Relaxed surfaces of N5ZrLu3Mg (P3m1)

Miller indices refer to the conventional cell with roughly a = 3.3 Å, c = 13.5 Å. A slab's termination, or an adsorbate's site, needn't be the most stable one. Unless it was free, the lattice is the bulk crystal's, which may come from another functional.

A (01-13) slab (15 Lu, 5 Mg, 25 N and 5 Zr atoms), relaxed in r2SCAN with the first 12 atoms held:
50
Lattice="3.326 0 0 -1.663 16.1481 0 0 0 26.066" pbc="T T F"
Mg 0 16.023 11.146
N 0 3.141 12.487
Zr 1.663 4.45 12.794
N 0 6.155 12.85
Lu 1.663 7.845 12.917
N 0 9.485 13.014
Lu 1.663 11.193 13.069
N 0 12.83 13.168
Lu 1.663 14.542 13.221
N 1.663 0.03 13.321
Mg 0 1.416 13.579
N 1.663 4.683 14.92
N 0 0.171 7.799
Zr 1.663 1.329 8.035
N 0 3.184 8.14
Lu 1.663 4.745 8.133
N 0 6.427 8.236
Lu 1.663 8.078 8.261
N 0 9.697 8.375
Lu 1.663 11.416 8.401
N 0 12.98 8.517
Mg 1.663 14.427 8.494
N 1.663 1.604 10.125
Zr 0 2.901 10.334
N 1.663 4.648 10.448
Lu 0 6.3 10.482
N 1.663 7.948 10.609
Lu 0 9.662 10.625
N 1.663 11.272 10.746
Lu 0 13.045 10.75
N 1.663 14.624 10.949
Zr 0 5.953 15.201
N 1.663 7.7 15.338
Lu 0 9.461 15.302
N 1.663 11.027 15.487
Lu 0 12.764 15.497
Lu 0 16.066 15.644
N 1.663 14.368 15.657
N 0 1.558 15.774
Mg 1.663 2.914 15.962
N -0.001 6.241 17.381
Zr 1.664 7.65 17.431
N -0.004 9.194 17.625
Lu 1.663 10.985 17.747
N 0 12.551 17.832
Lu 1.663 14.291 17.92
Lu 0 1.435 18.048
N 0 15.909 17.981
N 1.663 3.094 18.097
Mg 0 4.358 18.166

A (11-20) slab (21 Lu, 7 Mg, 35 N and 7 Zr atoms), relaxed in r2SCAN:
70
Lattice="5.7608 0 0 0 13.6415 0 0 0 25.218" pbc="T T F"
N 0.349 0.006 7.697
Lu 0.112 3.811 7.688
N 1.928 5.108 7.745
Lu 3.824 6.57 7.686
N 5.658 7.884 7.736
Lu 1.796 9.367 7.707
Mg 5.314 11.803 7.745
Zr 2.15 1.034 7.841
N 3.93 2.33 7.818
N 3.602 10.658 7.758
Zr 5.004 1.006 9.139
N 4.835 5.135 9.133
N 2.824 7.892 9.149
N 1.07 2.407 9.168
Lu 2.953 3.821 9.221
Lu 0.935 6.564 9.167
Lu 4.694 9.307 9.171
N 0.838 10.616 9.226
N 3.018 0.045 9.326
Mg 2.7 11.679 9.299
N 0.15 0.07 10.966
Zr 2.057 0.992 11.007
N 3.93 2.442 11.004
Lu 0.052 3.816 10.966
N 1.943 5.143 10.963
Lu 3.816 6.576 10.961
N 5.708 7.874 10.969
Lu 1.819 9.309 10.962
N 3.726 10.635 10.969
Mg 5.637 11.68 10.954
N 2.983 0.044 12.609
Zr 4.926 1.035 12.609
N 1.033 2.426 12.609
Lu 2.934 3.815 12.609
N 4.829 5.151 12.609
Lu 0.938 6.552 12.609
N 2.847 7.875 12.609
Lu 4.723 9.298 12.609
N 0.883 10.614 12.609
Mg 2.807 11.648 12.609
Zr 2.057 0.992 14.211
N 3.93 2.442 14.214
N 5.708 7.874 14.249
N 3.726 10.635 14.249
N 0.15 0.07 14.252
Lu 0.052 3.816 14.252
N 1.943 5.143 14.254
Lu 3.816 6.576 14.257
Lu 1.819 9.309 14.256
Mg 5.637 11.68 14.264
N 3.018 0.045 15.892
Mg 2.7 11.679 15.919
N 1.07 2.407 16.05
Lu 2.953 3.821 15.997
Lu 4.694 9.307 16.047
N 0.838 10.616 15.992
Zr 5.004 1.006 16.079
N 4.835 5.135 16.085
Lu 0.935 6.564 16.051
N 2.824 7.892 16.069
Zr 2.15 1.034 17.377
N 3.93 2.33 17.4
N 0.349 0.006 17.521
Lu 0.112 3.811 17.53
N 1.928 5.108 17.473
Lu 3.824 6.57 17.532
N 5.658 7.884 17.482
Lu 1.796 9.367 17.51
N 3.602 10.658 17.46
Mg 5.314 11.803 17.473

A (01-14) slab (15 Lu, 5 Mg, 25 N and 5 Zr atoms), relaxed in r2SCAN with the first 16 atoms held:
50
Lattice="3.326 0 0 0 17.856 0 0 0 25.1188" pbc="T T F"
N 1.663 1.23 10.72
N 1.663 16.05 10.771
Zr 0 17.389 10.897
N 0 13.082 12.021
Lu 1.663 11.447 12.145
Mg 1.663 14.49 12.089
N 0 9.744 12.326
Lu 1.663 8.109 12.451
N 0 6.409 12.63
Lu 1.663 4.771 12.757
N 0 3.089 12.921
N 0 0.053 12.971
Zr 1.663 1.391 13.098
N 1.663 14.941 14.222
Lu 0 13.306 14.346
Mg 0 16.349 14.289
N 0 9.334 7.681
Lu 1.663 7.647 7.801
Mg 1.663 10.587 7.764
N 0 6.039 7.982
Lu 1.663 4.341 8.114
N 0 2.752 8.298
Lu 1.663 1.034 8.432
N 0 14.326 8.633
N 0 17.359 8.615
Zr 1.663 15.535 8.754
N 1.663 11.224 9.797
Mg 0 12.693 9.819
Lu 0 9.592 9.978
N 1.663 7.879 10.101
Lu 0 6.232 10.254
N 1.663 4.555 10.416
Lu 0 2.897 10.57
N 1.663 11.607 14.541
Lu 0 9.994 14.661
N 1.663 8.281 14.826
Lu 0 6.678 14.921
N 1.663 4.959 15.135
N 1.663 1.871 15.202
Zr 0 3.206 15.362
Mg 1.663 0.18 16.34
N 0 16.764 16.376
Lu 1.663 15.115 16.515
N 0 13.454 16.655
Lu 1.663 11.829 16.824
N 0 10.14 16.951
Lu 1.663 8.517 17.109
N 0 6.84 17.206
N 0 3.894 17.31
Zr 1.663 5.17 17.266

A (01-12) slab (24 Lu, 8 Mg, 40 N and 8 Zr atoms), relaxed in r2SCAN with the first 32 atoms held:
80
Lattice="6.652 0 0 0 14.808 0 0 0 25.854" pbc="T T F"
Lu 1.663 7.911 10.974
Lu 4.989 7.911 10.974
N 0 9.509 11.341
N 3.326 9.509 11.341
N 1.663 1.184 11.73
N 4.989 1.184 11.73
Lu 1.663 11.189 11.674
Lu 4.989 11.189 11.674
N 0 12.787 12.041
N 3.326 12.787 12.041
Zr 0 2.425 12.248
Zr 3.326 2.425 12.248
Mg 1.663 14.111 12.524
Mg 4.989 14.111 12.524
N 1.663 4.098 12.584
N 4.989 4.098 12.584
Lu 0 5.753 12.927
Lu 3.326 5.753 12.927
N 1.663 7.355 13.293
N 4.989 7.355 13.293
Lu 0 9.031 13.627
Lu 3.326 9.031 13.627
N 1.663 10.63 13.994
N 4.989 10.63 13.994
Lu 0 12.309 14.327
Lu 3.326 12.309 14.327
N 0 2.305 14.383
N 3.326 2.305 14.383
N 1.663 13.907 14.695
N 4.989 13.907 14.695
Zr 1.663 3.545 14.902
Zr 4.989 3.545 14.902
Lu 0 3.896 7.67
N 1.514 5.262 8.088
N 5.138 5.262 8.088
Lu 3.326 6.684 8.336
Lu 0 6.898 8.426
N 1.69 8.38 8.774
N 4.962 8.38 8.774
Lu 3.326 10.011 9.05
Lu 0 10.067 9.075
N 0 0.142 9.221
N 3.326 0.113 9.191
N 1.662 11.552 9.466
N 4.99 11.552 9.466
Zr 1.691 1.223 9.652
Zr 4.961 1.223 9.652
Mg 0 12.977 9.705
Mg 3.326 12.95 9.688
N 0 3.061 9.76
N 3.326 2.977 10.144
Lu 1.706 4.586 10.216
Lu 4.946 4.586 10.216
N 3.326 6.23 10.632
N 0 6.284 10.734
Mg 0 0.401 15.094
Mg 3.326 0.407 15.098
N 3.326 5.162 15.276
N 0 5.283 15.385
Lu 1.616 7.002 15.61
Lu 5.036 7.002 15.61
N 0 8.575 15.861
N 3.326 8.484 16.238
Lu 1.631 10.245 16.234
Lu 5.021 10.245 16.234
N 0 11.78 16.604
N 3.326 11.777 16.597
Lu 1.665 13.434 16.925
Lu 4.987 13.434 16.925
N 1.598 3.418 17.088
N 5.054 3.418 17.088
N 0 0.21 17.253
N 3.326 0.229 17.257
Zr 3.326 4.668 17.324
Zr 0 4.884 17.418
Mg 1.648 1.451 17.53
Mg 5.004 1.451 17.53
N 1.817 6.206 17.81
N 4.835 6.206 17.81
Lu 3.326 7.598 18.238
